Relaxed point defects in SiLi2MgTe4 (I-4)

Each is one defect in a periodic cell, named by the atoms that it adds and removes. Nearby atoms may have rearranged, and its site needn't be the most stable one. Unless it was free, the lattice is the bulk crystal's, which may come from another functional.

One Te vacancy (Li12Mg6Si6Te23, charge +2), loosely relaxed in r2SCAN+rVV10:
47
Lattice="-9.6012 3.2004 -5.921 -3.2004 9.6012 5.921 3.2004 9.6012 -5.921" pbc="T T T"
Li -6.374 9.565 -8.967
Li -6.39 16.065 -8.763
Mg -2.772 12.511 -8.4
Te -8.053 8.157 -7.364
Te -8.065 14.491 -7.382
Te -4.777 11.044 -7.319
Li -6.071 6.711 -6.108
Si -9.57 15.956 -5.969
Si -9.549 9.608 -5.94
Si -3.223 9.632 -5.895
Li -6.471 19.08 -5.925
Li -6.434 12.804 -5.833
Li -0.074 12.929 -5.824
Si -3.219 16.025 -5.844
Te 1.646 8.056 -4.528
Te -1.796 11.187 -4.522
Te -4.64 14.49 -4.468
Te -8.162 17.429 -4.495
Te -4.588 8.17 -4.395
Te -8.182 11.094 -4.448
Li -3.148 6.438 -2.973
Mg -0.103 9.665 -2.98
Li -9.604 12.883 -3.013
Mg -6.405 9.647 -2.917
Li -3.213 12.831 -2.901
Mg -6.375 15.998 -2.933
Te -11.333 11.387 -1.464
Te -1.492 1.588 -1.384
Te -4.843 5.094 -1.388
Te -1.463 7.817 -1.435
Te -7.869 7.854 -1.396
Te -4.914 11.384 -1.387
Te -7.917 14.249 -1.398
Te -1.444 14.244 -1.434
Te -4.914 17.816 -1.407
Si -0.503 18.791 -0.467
Li -3.25 9.535 -0.062
Li -3.352 15.855 -0.062
Si -6.426 12.796 0.02
Te -1.45 11.233 1.299
Te -7.965 11.283 1.34
Te -1.341 4.835 1.382
Te -4.957 7.908 1.493
Te -5.016 14.248 1.506
Mg -3.072 12.807 2.842
Mg -3.165 6.299 2.851
Li -6.449 9.666 2.919

One Te vacancy (Li12Mg6Si6Te23, charge -2), relaxed in r2SCAN+rVV10:
47
Lattice="-9.6012 3.2004 -5.921 -3.2004 9.6012 5.921 3.2004 9.6012 -5.921" pbc="T T T"
Li -6.45 9.632 -8.867
Te -4.624 11.075 -7.485
Te -8.019 14.532 -7.417
Te -8.1 8.076 -7.342
Li -6.297 12.779 -6.123
Li -6.185 6.598 -5.978
Li -0.026 12.749 -5.967
Si -9.56 9.552 -5.906
Si -3.189 9.581 -5.946
Si -3.195 15.979 -5.922
Li -6.39 19.259 -5.824
Si -9.324 3.359 -5.69
Te 1.791 8.093 -4.55
Te -8.074 11.098 -4.568
Te -4.679 14.466 -4.514
Te -8.193 17.482 -4.49
Te -1.746 11.07 -4.447
Te -4.604 8.097 -4.342
Mg -7.088 3.637 -3.245
Li -9.346 6.15 -3.086
Mg 0.068 9.533 -2.994
Li -9.616 12.706 -2.985
Mg -6.397 16.006 -2.983
Mg -6.466 9.565 -2.908
Li -3.259 12.76 -2.939
Li -3.234 6.273 -2.846
Te -5.055 4.837 -1.46
Te -1.498 14.232 -1.473
Te -1.492 1.428 -1.375
Te -7.981 7.826 -1.372
Te -1.465 7.783 -1.411
Te -11.232 11.292 -1.39
Te -7.949 14.264 -1.439
Te -4.846 17.696 -1.437
Te -5.011 11.355 -1.348
Li -3.204 9.574 -0.009
Si 0.006 12.756 -0.046
Li -3.119 16.019 -0.045
Si -6.489 12.844 0.068
Te -4.945 7.884 1.441
Te -1.466 11.272 1.435
Te -4.941 14.348 1.392
Te -1.349 4.821 1.458
Te -8.038 11.571 1.581
Li -6.454 9.709 2.943
Mg -3.121 6.396 2.986
Mg -3.293 12.739 2.964

One Te vacancy (Li12Mg6Si6Te23, charge +1, atomic moments summing to 0.5 μB), relaxed in r2SCAN+rVV10:
47
Lattice="-9.6012 3.2004 -5.921 -3.2004 9.6012 5.921 3.2004 9.6012 -5.921" pbc="T T T"
Li -6.395 9.554 -8.96
Li -6.394 16.018 -8.792
Mg -2.718 12.458 -8.407
Te -8.089 8.137 -7.369
Te -8.108 14.502 -7.372
Te -4.755 11.03 -7.322
Li -6.072 6.712 -6.148
Li -6.523 19.117 -6.01
Si -9.555 9.596 -5.925
Si -3.208 9.629 -5.883
Li -6.432 12.817 -5.873
Si -9.572 15.994 -5.949
Si -3.197 16.009 -5.857
Li -0.036 12.876 -5.812
Te -8.155 11.095 -4.467
Te -1.805 11.178 -4.482
Te -4.634 14.484 -4.479
Te -8.129 17.455 -4.489
Te -4.583 8.145 -4.401
Te 1.685 8.095 -4.404
Li -3.118 6.416 -2.968
Mg -0.11 9.613 -2.971
Li -9.64 12.828 -3.008
Mg -6.401 9.633 -2.922
Li -3.193 12.861 -2.874
Mg -6.337 16.023 -2.935
Te -7.898 14.256 -1.455
Te -1.562 1.6 -1.367
Te -4.819 5.057 -1.384
Te -7.863 7.823 -1.414
Te -1.5 7.828 -1.37
Te -11.339 11.449 -1.386
Te -4.904 11.385 -1.399
Te -1.417 14.296 -1.427
Te -4.879 17.841 -1.402
Si -0.902 18.456 -0.788
Li -3.239 9.581 0.003
Si -6.416 12.823 -0.004
Li -3.206 15.992 0.033
Te -7.96 11.285 1.279
Te -1.35 4.846 1.41
Te -1.441 11.287 1.351
Te -4.975 14.286 1.435
Te -4.955 7.893 1.488
Mg -3.065 6.404 2.929
Li -6.41 9.731 2.909
Mg -3.172 12.766 2.898

One Li vacancy (Li11Mg6Si6Te24, charge -1), loosely relaxed in r2SCAN+rVV10:
47
Lattice="-9.6012 3.2004 -5.921 -3.2004 9.6012 5.921 3.2004 9.6012 -5.921" pbc="T T T"
Si -6.389 12.79 -11.79
Li -6.402 9.608 -8.872
Te -8.064 14.774 -7.511
Te -4.661 11.057 -7.364
Te -8.093 8.157 -7.326
Li -6.423 12.932 -6.09
Si -9.586 9.617 -5.882
Si -3.201 9.609 -5.912
Li -6.524 6.359 -5.787
Li 0.142 12.833 -5.749
Te -8.091 11.18 -4.567
Te -4.663 8.125 -4.487
Te 1.717 8.072 -4.5
Te -1.75 11.074 -4.459
Te -4.652 14.506 -4.516
Te -8.171 17.512 -4.515
Te -8.358 4.731 -4.319
Mg -6.406 3.267 -2.992
Mg -6.486 9.58 -2.951
Li -9.597 12.788 -2.968
Li -3.224 12.795 -2.967
Mg -6.424 16.002 -2.977
Li -3.223 6.412 -2.948
Mg 0.065 9.635 -2.899
Te -7.907 7.622 -1.6
Te -1.486 1.442 -1.393
Te -4.818 4.89 -1.35
Te -1.469 7.842 -1.425
Te -4.954 11.346 -1.434
Te -11.316 11.361 -1.42
Te -7.935 14.275 -1.385
Te -1.534 14.274 -1.431
Te -4.914 17.757 -1.425
Li -9.565 9.461 -0.162
Si 0 12.807 -0.054
Si -6.383 6.392 -0.041
Li -3.207 9.587 -0.025
Si -6.436 12.79 0.001
Li -3.232 15.993 0.005
Te -4.955 7.89 1.419
Te -7.909 11.28 1.378
Te -1.435 11.296 1.386
Te -4.983 14.267 1.448
Te -1.212 4.898 1.6
Mg -3.164 6.365 2.92
Li -6.405 9.625 2.957
Mg -3.178 12.783 2.972

One Mg vacancy (Li12Mg5Si6Te24, charge -2), relaxed in r2SCAN+rVV10:
47
Lattice="-9.6012 3.2004 -5.921 -3.2004 9.6012 5.921 3.2004 9.6012 -5.921" pbc="T T T"
Li -6.32 9.642 -8.958
Mg -3.208 12.778 -8.87
Te -8.063 8.176 -7.377
Te -8.093 14.559 -7.304
Te -4.807 11.211 -7.234
Li -6.18 6.324 -6.149
Si -3.226 9.645 -5.989
Li -0.011 12.769 -5.952
Si -9.574 9.588 -5.935
Si -9.599 16.033 -5.851
Si -3.189 15.989 -5.834
Li -6.443 18.983 -5.672
Li -6.343 13.043 -5.641
Te -8.102 4.7 -4.569
Te 1.696 8.083 -4.586
Te -4.67 8.133 -4.528
Te -8.218 11.112 -4.454
Te -1.781 11.12 -4.489
Te -4.687 14.839 -4.252
Te -8.144 17.24 -4.264
Li -9.56 6.371 -2.95
Li -3.235 6.383 -3.013
Mg -6.424 9.593 -2.958
Mg 0.029 9.64 -2.978
Li -3.317 12.855 -3.045
Mg 0.018 15.986 -2.944
Li -3.25 19.084 -2.892
Li -9.6 12.884 -2.844
Te -7.615 14.262 -1.635
Te -5.256 17.761 -1.646
Te -1.463 1.406 -1.469
Te -1.46 7.807 -1.486
Te -1.495 14.202 -1.458
Te -4.908 4.955 -1.413
Te -7.878 7.84 -1.386
Te -11.24 11.28 -1.352
Te -4.877 11.292 -1.418
Li -3.43 16.055 -0.294
Li -3.16 9.561 -0.07
Si -6.433 12.773 -0.064
Si -12.779 12.77 -0.019
Te -1.429 4.876 1.403
Te -4.86 7.935 1.413
Te -1.497 11.253 1.393
Te -4.964 14.286 1.379
Te -7.819 11.275 1.461
Mg -3.191 12.821 2.916

One Mg vacancy (Li12Mg5Si6Te24, charge -1, atomic moments summing to 0.6 μB), relaxed in r2SCAN+rVV10:
47
Lattice="-9.6012 3.2004 -5.921 -3.2004 9.6012 5.921 3.2004 9.6012 -5.921" pbc="T T T"
Li -6.311 9.606 -8.917
Mg -3.221 12.793 -8.87
Te -8.062 8.152 -7.373
Te -8.076 14.51 -7.352
Te -4.801 11.185 -7.253
Li -6.233 6.331 -6.101
Si -3.251 9.637 -5.963
Si -9.569 9.588 -5.946
Si -9.572 15.942 -5.893
Si -3.21 16.026 -5.862
Li -6.39 12.969 -5.688
Li -6.391 19.047 -5.701
Te -8.111 4.703 -4.562
Te 1.729 8.06 -4.577
Te -4.68 8.125 -4.505
Te -8.212 11.109 -4.462
Te -1.793 11.129 -4.5
Te -4.812 14.885 -4.305
Te -8.042 17.173 -4.314
Li -9.559 6.379 -2.961
Li -3.247 6.382 -2.987
Mg -6.415 9.616 -2.957
Mg 0.007 9.606 -3.01
Li -3.302 12.891 -3.001
Li -9.597 12.859 -2.852
Li -3.26 19.093 -2.885
Te -7.647 14.291 -1.61
Te -5.271 17.76 -1.629
Te -1.464 1.387 -1.473
Te -1.467 7.803 -1.483
Te -4.938 4.95 -1.38
Te -7.896 7.87 -1.399
Te -4.877 11.339 -1.421
Te -1.436 14.236 -1.417
Te -11.229 11.283 -1.345
Li -3.4 16.08 -0.252
Li -3.169 9.546 -0.07
Li -3.195 3.155 -0.041
Si -12.773 12.771 -0.015
Si -6.41 12.817 -0.044
Te -1.42 4.872 1.384
Te -4.895 7.932 1.432
Te -1.49 11.242 1.392
Te -4.947 14.314 1.396
Te -7.81 11.321 1.461
Mg -3.196 12.81 2.924
Mg -3.143 6.398 2.955

One Si vacancy (Li12Mg6Si5Te24, charge -4), relaxed in r2SCAN+rVV10:
47
Lattice="-9.6012 3.2004 -5.921 -3.2004 9.6012 5.921 3.2004 9.6012 -5.921" pbc="T T T"
Li -6.586 9.66 -8.975
Te -4.605 11.028 -7.509
Te -8.202 14.552 -7.459
Te -8.14 8.114 -7.388
Li -6.373 12.8 -6.24
Si -3.224 9.592 -5.97
Li 0.124 12.61 -5.959
Si -9.586 9.528 -5.917
Li -6.557 6.27 -5.848
Si -3.128 16.017 -5.822
Te -4.69 8.052 -4.565
Te -8.03 11.088 -4.64
Te -4.709 14.471 -4.558
Te 1.654 8.097 -4.527
Te -8.193 17.51 -4.529
Te -8.139 4.717 -4.416
Te -1.819 11.032 -4.45
Mg -6.361 3.466 -2.99
Mg -0.045 9.358 -3.005
Mg -6.394 9.582 -2.971
Li -9.618 12.594 -3.034
Li -3.242 12.8 -2.965
Mg -6.427 16.035 -3.001
Li -9.393 6.381 -2.89
Li -3.185 6.403 -2.944
Te -1.495 1.449 -1.451
Te -7.917 14.214 -1.545
Te -1.46 14.234 -1.498
Te -4.897 17.79 -1.495
Te -11.197 11.344 -1.419
Te -4.88 11.314 -1.37
Te -7.83 7.918 -1.268
Te -4.773 4.947 -1.232
Te -1.599 7.858 -1.226
Li -9.678 9.698 -0.076
Si -6.43 12.843 -0.039
Si -0.035 12.767 -0.019
Li -3.066 16.101 -0.039
Li -3.261 9.593 0.34
Te -4.94 14.424 1.252
Te -1.352 4.794 1.437
Te -7.902 11.407 1.38
Te -1.45 11.376 1.538
Te -5.002 7.825 1.705
Li -6.424 9.861 2.981
Mg -3.453 12.817 3
Mg -2.913 6.409 3.072

One Si vacancy (Li12Mg6Si5Te24, charge -3, atomic moments summing to 0.6 μB), relaxed in r2SCAN+rVV10:
47
Lattice="-9.6012 3.2004 -5.921 -3.2004 9.6012 5.921 3.2004 9.6012 -5.921" pbc="T T T"
Li -6.553 9.719 -9.026
Te -4.616 11.046 -7.518
Te -8.197 14.549 -7.451
Te -8.135 8.171 -7.405
Li -6.389 12.787 -6.179
Si -3.236 9.602 -5.979
Li -6.495 6.311 -5.914
Si -9.588 9.56 -5.903
Li 0.108 12.648 -5.879
Si -3.132 16.002 -5.846
Te -4.691 8.068 -4.573
Te 1.64 8.154 -4.626
Te -8.058 11.103 -4.592
Te -4.701 14.471 -4.56
Te -8.115 4.73 -4.539
Te -1.833 11.044 -4.463
Te -8.201 17.512 -4.533
Mg -6.372 3.468 -3.024
Li -3.197 6.414 -2.954
Mg -0.052 9.404 -3.024
Mg -6.39 9.584 -2.966
Li -9.612 12.652 -2.99
Li -3.246 12.806 -2.967
Mg -6.428 16.023 -3.016
Li -9.411 6.33 -2.932
Te -7.875 14.214 -1.507
Te -1.47 14.243 -1.491
Te -4.923 17.758 -1.47
Te -1.557 1.386 -1.39
Te -4.867 11.311 -1.372
Te -11.221 11.399 -1.364
Te -4.778 4.943 -1.265
Te -7.836 7.875 -1.316
Te -1.577 7.857 -1.266
Li -9.659 9.691 -0.047
Si -6.398 12.82 -0.016
Si -0.04 12.774 -0.026
Li -3.134 16.054 -0.01
Li -3.246 9.585 0.266
Te -7.871 11.388 1.413
Te -4.925 14.338 1.364
Te -1.351 4.845 1.479
Te -1.438 11.345 1.52
Te -4.988 7.83 1.65
Li -6.445 9.734 2.985
Mg -2.956 6.453 3.102
Mg -3.363 12.74 3.076

One interstitial Mg atom (Li12Mg7Si6Te24, charge +1, atomic moments summing to 0.5 μB), relaxed in r2SCAN+rVV10:
49
Lattice="-9.6012 3.2004 -5.921 -3.2004 9.6012 5.921 3.2004 9.6012 -5.921" pbc="T T T"
Mg -3.278 12.744 -8.856
Li -6.454 15.996 -8.887
Li -6.358 9.594 -8.837
Te -8.024 14.499 -7.284
Te -7.98 8.21 -7.16
Te -4.704 11.009 -7.234
Si -3.131 9.556 -5.919
Si 3.181 9.591 -5.898
Si -9.459 16.019 -5.927
Li -6.399 6.371 -5.779
Si -9.57 9.627 -5.83
Li -6.368 12.75 -5.795
Te -8.209 4.685 -4.456
Te -4.49 7.998 -4.485
Te 1.789 8.073 -4.453
Te -1.648 11.05 -4.534
Te -4.651 14.549 -4.486
Te -8.102 17.584 -4.538
Te -8.172 11.116 -4.364
Li -3.2 12.726 -3.218
Mg -6.365 9.439 -3.117
Mg -6.429 16.036 -2.95
Mg 0.049 9.58 -2.927
Li -9.684 12.793 -2.908
Li -3.127 6.401 -2.81
Te -4.985 11.336 -1.575
Te -1.494 1.411 -1.45
Te -7.889 7.813 -1.502
Te -1.402 14.204 -1.525
Te -8.071 14.377 -1.487
Te -4.855 17.758 -1.467
Te -4.922 4.916 -1.447
Te -1.436 7.863 -1.351
Te -11.349 11.348 -1.418
Li -3.189 3.192 -0.053
Si -6.417 6.384 -0.054
Li -3.297 9.493 -0.12
Li -9.584 9.582 -0.149
Mg -3.291 12.822 -0.084
Si -6.611 12.849 -0.026
Li -3.161 16.154 0.016
Te -1.474 4.904 1.424
Te -5.041 7.948 1.37
Te -8.012 11.249 1.384
Te -1.474 11.39 1.413
Te -4.815 14.379 1.519
Mg -3.201 6.541 2.816
Li -6.466 9.673 2.899
Mg -3.145 12.912 3.245

One interstitial Si atom (Li12Mg6Si7Te24, charge +4), relaxed in r2SCAN+rVV10:
49
Lattice="-9.6012 3.2004 -5.921 -3.2004 9.6012 5.921 3.2004 9.6012 -5.921" pbc="T T T"
Li -6.378 9.635 -8.856
Mg -3.322 12.851 -8.828
Te -4.692 10.99 -7.314
Te -8.033 14.583 -7.345
Te -7.987 8.248 -7.234
Si -3.141 9.57 -5.97
Li -6.391 12.734 -5.971
Li -6.409 6.333 -5.882
Li -0.042 12.732 -5.902
Si -9.392 16.007 -5.884
Li -6.37 19.117 -5.87
Si -9.562 9.624 -5.839
Si 3.153 9.58 -5.834
Te -4.442 7.894 -4.605
Te -4.709 14.538 -4.648
Te -8.215 4.733 -4.491
Te -1.767 11.047 -4.469
Te 1.762 8.123 -4.356
Te -8.147 11.173 -4.426
Te -8.159 17.516 -4.385
Mg -6.463 9.247 -3.432
Li -3.218 12.876 -3.296
Mg -6.299 16.02 -2.985
Li -9.546 6.496 -2.903
Mg 0.01 9.652 -2.925
Li -3.209 6.542 -2.681
Li -9.63 12.511 -2.635
Te -7.944 14.314 -1.514
Te -4.834 17.825 -1.53
Te -1.55 1.35 -1.4
Te -4.876 4.906 -1.431
Te -1.397 7.879 -1.358
Te -7.809 7.959 -1.445
Te -4.921 11.46 -1.419
Te -1.517 14.2 -1.334
Te -11.423 11.17 -1.239
Si -6.387 6.391 -0.09
Li -3.351 9.296 -0.114
Si -3.214 12.791 -0.094
Si -6.653 12.823 -0.028
Li -3.123 16.392 -0.038
Te -1.614 11.422 1.333
Te -4.819 14.198 1.28
Te -1.427 4.855 1.397
Te -5.09 7.918 1.434
Te -7.948 11.355 1.444
Mg -3.038 6.663 2.623
Li -6.432 9.705 2.873
Mg -3.198 12.85 3.423

Te in place of one Li atom (Li11Mg6Si6Te25, charge +1), relaxed in r2SCAN+rVV10:
48
Lattice="-9.6012 3.2004 -5.921 -3.2004 9.6012 5.921 3.2004 9.6012 -5.921" pbc="T T T"
Li -6.515 9.598 -8.809
Te -4.468 10.819 -7.478
Te -8.279 14.717 -7.393
Te -8.161 8.063 -7.339
Te -6.932 12.237 -6.329
Li -6.437 6.304 -5.944
Si -3.07 9.442 -5.888
Li -0.089 12.703 -5.874
Li -6.408 19.204 -5.901
Te -4.611 14.623 -4.697
Te -4.684 8.043 -4.573
Te 1.791 8.044 -4.557
Te -8.18 4.68 -4.442
Te -8.399 10.863 -4.42
Te -1.768 10.979 -4.405
Te -8.226 17.546 -4.448
Li -3.252 12.902 -3.139
Mg -6.367 15.978 -3.056
Li -3.247 6.396 -3.008
Mg 0.071 9.468 -2.95
Mg -6.316 3.301 -2.94
Li -9.508 6.431 -2.892
Mg -6.234 9.624 -2.941
Li -9.631 12.915 -2.945
Te -7.821 7.954 -1.453
Te -4.854 11.472 -1.478
Te -7.875 14.271 -1.466
Te -1.569 14.291 -1.484
Te -4.811 17.665 -1.47
Te -1.519 1.427 -1.374
Te -4.827 5.004 -1.368
Te -1.526 7.786 -1.445
Te -11.257 11.375 -1.431
Si -0.195 6.18 -0.07
Li -3.185 9.67 -0.123
Si -6.302 6.538 -0.004
Si -12.783 12.791 -0.003
Si -6.41 12.819 -0.024
Li -3.216 15.95 0.037
Si -0.127 12.934 0.056
Te -4.861 8.054 1.387
Te -7.85 11.328 1.41
Te -1.49 11.307 1.386
Te -4.988 14.302 1.433
Te -1.553 4.799 1.504
Li -6.395 9.631 2.946
Mg -3.282 12.743 2.936
Mg -3.237 6.485 2.968

Te in place of one Li atom (Li11Mg6Si6Te25, charge +3), relaxed in r2SCAN+rVV10:
48
Lattice="-9.6012 3.2004 -5.921 -3.2004 9.6012 5.921 3.2004 9.6012 -5.921" pbc="T T T"
Li -6.455 9.625 -8.958
Te -8.069 8.176 -7.396
Te -4.541 10.954 -7.438
Te -8.212 14.637 -7.416
Li -6.453 6.349 -5.961
Te -6.393 12.781 -5.909
Li 0.031 12.765 -5.879
Si -3.144 9.536 -5.795
Si -9.663 16.045 -5.803
Te 1.736 8.06 -4.609
Te -8.196 4.698 -4.493
Te -4.678 8.052 -4.521
Te -8.138 17.536 -4.516
Te -8.278 10.97 -4.393
Te -1.773 11.121 -4.448
Te -4.561 14.635 -4.368
Mg -6.308 3.324 -3.058
Mg -0.042 9.469 -3.057
Li -9.553 6.411 -3.016
Li -3.182 6.388 -2.994
Mg -6.31 9.539 -2.885
Li -3.255 12.694 -2.882
Li -9.646 12.863 -2.925
Mg -6.544 16.053 -2.839
Te -1.384 14.124 -1.565
Te -4.942 17.855 -1.487
Te -1.484 1.483 -1.418
Te -4.837 4.95 -1.374
Te -7.922 7.82 -1.436
Te -1.548 7.871 -1.401
Te -4.896 11.308 -1.351
Te -11.276 11.369 -1.422
Te -7.918 14.192 -1.411
Li -3.181 15.951 -0.152
Si -0.049 6.34 -0.136
Si -6.343 6.449 -0.084
Li -9.581 9.631 -0.024
Si -6.399 12.79 0.017
Li -3.233 9.585 0.101
Te -1.39 4.948 1.445
Te -7.845 11.291 1.421
Te -4.94 14.343 1.351
Te -5.077 7.854 1.546
Te -1.464 11.308 1.466
Mg -3.243 12.85 2.941
Mg -3.15 6.454 2.953
Li -6.393 9.715 2.992
Si -3.199 9.608 5.885

Te in place of one Li atom (Li11Mg6Si6Te25, charge -1), relaxed in r2SCAN+rVV10:
48
Lattice="-9.6012 3.2004 -5.921 -3.2004 9.6012 5.921 3.2004 9.6012 -5.921" pbc="T T T"
Si -6.442 12.797 -11.71
Li -6.444 16.071 -8.647
Li -6.523 9.758 -8.367
Te -4.089 10.821 -7.645
Te -8.3 8.078 -7.221
Te -8.099 14.634 -6.999
Li -6.433 6.332 -5.987
Si -2.887 9.378 -5.958
Te -6.399 11.376 -5.919
Li -0.156 12.69 -5.869
Te -4.616 14.65 -4.826
Te -4.534 7.982 -4.666
Te -8.224 4.778 -4.408
Te -1.7 10.94 -4.359
Te -8.304 17.671 -4.374
Te 1.784 8.099 -4.317
Te -8.744 10.949 -4.158
Mg -6.21 9.846 -3.469
Li -3.234 12.962 -3.202
Mg -6.344 16.05 -3.167
Mg -6.227 3.438 -3.048
Li -3.143 6.408 -3.038
Li -9.834 13.081 -2.888
Mg 0.161 9.644 -2.686
Te -7.655 8.057 -1.655
Te -4.848 11.441 -1.602
Te -7.838 14.298 -1.559
Te -4.627 17.517 -1.463
Te -4.756 5.056 -1.408
Te -1.529 7.814 -1.432
Te -11.332 11.433 -1.351
Te -1.596 14.348 -1.446
Te -1.587 1.382 -1.315
Li -3.18 9.709 -0.163
Si -6.374 12.8 -0.152
Si -6.301 6.598 -0.109
Li -9.586 9.541 -0.086
Si -0.087 12.964 0.039
Si -0.292 6.244 0.105
Li -3.098 15.939 0.195
Te -4.851 8.086 1.338
Te -7.857 11.361 1.299
Te -1.604 11.437 1.387
Te -4.995 14.256 1.387
Te -1.711 4.747 1.54
Li -6.421 9.633 2.89
Mg -3.281 6.523 2.992
Mg -3.372 12.758 3.033

Te in place of one Li atom (Li11Mg6Si6Te25, charge -3), relaxed in r2SCAN+rVV10:
48
Lattice="-9.6012 3.2004 -5.921 -3.2004 9.6012 5.921 3.2004 9.6012 -5.921" pbc="T T T"
Li -6.289 9.461 -9.04
Te -8.115 15.419 -8.593
Te -8.24 8.239 -7.528
Te -4.643 10.974 -7.455
Te -7.885 13.475 -6.572
Li -6.525 6.389 -6.162
Si -3.181 9.532 -6.006
Si -9.522 3.25 -5.894
Li -5.703 12.445 -5.51
Li 0.136 12.777 -5.397
Te -4.749 8.036 -4.664
Te -7.979 17.55 -4.689
Te -8.102 4.797 -4.512
Te 1.893 8.116 -4.468
Te -8.141 11.084 -4.479
Te -4.448 14.607 -4.464
Te -1.856 10.986 -4.44
Li -9.754 12.89 -3.143
Mg -6.366 16.071 -3.103
Mg -6.359 3.244 -3.037
Li -3.338 6.407 -2.998
Mg -6.414 9.483 -2.985
Mg 0.216 9.72 -2.976
Mg -0.153 16.108 -2.974
Li -3.044 12.93 -2.902
Te -7.875 7.566 -1.673
Te -1.522 7.958 -1.657
Te -4.962 11.428 -1.605
Te -7.915 14.264 -1.606
Te -11.326 11.418 -1.491
Te -4.808 17.661 -1.392
Te -4.757 4.819 -1.328
Te -1.711 14.597 -1.344
Te -1.637 1.492 -1.185
Li -9.56 9.487 -0.304
Si -0.004 12.761 -0.281
Si -0.045 6.567 -0.164
Si -6.293 6.428 -0.104
Li -3.143 9.75 -0.147
Si -6.483 12.811 -0.116
Li -3.233 16.087 0.233
Te -4.892 8.065 1.218
Te -7.905 11.244 1.272
Te -5.112 14.28 1.4
Te -1.333 5.215 1.464
Te -1.748 11.366 1.496
Li -6.369 9.624 2.952
Mg -3.446 12.736 3.019

Te in place of one Li atom (Li11Mg6Si6Te25, charge +2, atomic moments summing to 0.6 μB), relaxed in r2SCAN+rVV10:
48
Lattice="-9.6012 3.2004 -5.921 -3.2004 9.6012 5.921 3.2004 9.6012 -5.921" pbc="T T T"
Li -6.456 9.579 -8.85
Te -8.129 8.095 -7.374
Te -4.461 10.827 -7.447
Te -8.304 14.734 -7.391
Te -6.659 12.502 -6.202
Li -6.449 6.307 -5.95
Si -3.062 9.423 -5.869
Li -0.025 12.743 -5.864
Si -9.597 22.393 -5.915
Te -4.666 8.015 -4.565
Te -4.623 14.601 -4.568
Te -8.184 4.682 -4.453
Te 1.791 8.057 -4.507
Te -1.759 11.021 -4.455
Te -8.21 17.555 -4.507
Te -8.301 10.94 -4.444
Li -3.235 12.794 -3.058
Mg -6.31 3.263 -3.019
Li -9.565 6.408 -2.962
Li -3.228 6.372 -2.995
Mg 0.013 9.505 -2.992
Li -9.655 12.892 -2.958
Mg -6.489 16.015 -2.978
Mg -6.241 9.574 -2.939
Te -7.883 7.887 -1.492
Te -7.908 14.223 -1.453
Te -1.568 14.285 -1.506
Te -4.823 17.668 -1.483
Te -1.526 1.431 -1.37
Te -4.847 4.949 -1.39
Te -1.54 7.825 -1.443
Te -11.287 11.379 -1.434
Te -4.866 11.405 -1.448
Si -0.116 6.266 -0.123
Si -6.345 6.481 -0.095
Li -9.615 9.61 -0.031
Li -3.226 9.624 -0.038
Si -6.407 12.798 -0.022
Li -3.202 15.961 0.044
Si -0.165 12.934 0.066
Te -4.995 7.94 1.424
Te -7.846 11.281 1.378
Te -1.508 11.314 1.411
Te -4.987 14.295 1.412
Te -1.463 4.906 1.479
Mg -3.223 6.474 2.962
Li -6.408 9.656 2.961
Mg -3.295 12.762 2.953

Te in place of one Mg atom (Li12Mg5Si6Te25, charge +2), loosely relaxed in r2SCAN+rVV10:
48
Lattice="-9.6012 3.2004 -5.921 -3.2004 9.6012 5.921 3.2004 9.6012 -5.921" pbc="T T T"
Li -6.447 9.625 -8.805
Te -4.668 11.042 -7.38
Te -8.103 14.561 -7.371
Te -8.119 8.152 -7.347
Li -6.505 12.704 -6.017
Li -6.509 6.477 -5.854
Si -3.262 9.659 -5.843
Te -4.536 14.353 -4.652
Te -8.235 17.617 -4.638
Te -8.195 4.707 -4.495
Te -4.656 8.087 -4.491
Te 1.763 8.085 -4.489
Te -8.155 11.075 -4.506
Te -1.74 11.109 -4.484
Li -9.64 12.743 -3.051
Mg -6.411 3.26 -2.969
Li -9.617 6.41 -2.979
Mg -6.406 9.603 -2.963
Te -6.396 15.998 -2.957
Li -3.206 6.412 -2.94
Mg -0.008 9.562 -2.946
Li -3.125 12.796 -2.862
Te -1.513 1.407 -1.429
Te -4.87 4.936 -1.398
Te -7.893 7.819 -1.445
Te -1.512 7.834 -1.413
Te -4.876 11.35 -1.431
Te -11.288 11.366 -1.414
Te -1.467 14.31 -1.393
Te -8.018 14.126 -1.28
Te -4.767 17.881 -1.257
Si -6.334 6.451 -0.054
Li -9.507 9.654 -0.113
Si -0.054 12.731 -0.059
Li -3.154 3.187 0
Si -0.014 6.39 -0.006
Li -3.19 9.575 0.01
Si -0.007 19.189 -0.001
Si -6.314 12.75 0.052
Li -3.147 15.931 0.108
Te -1.439 4.886 1.414
Te -7.888 11.338 1.395
Te -1.453 11.31 1.438
Te -4.976 7.899 1.462
Te -4.963 14.308 1.458
Mg -3.147 6.413 2.933
Li -6.396 9.665 2.876
Mg -3.219 12.79 2.993
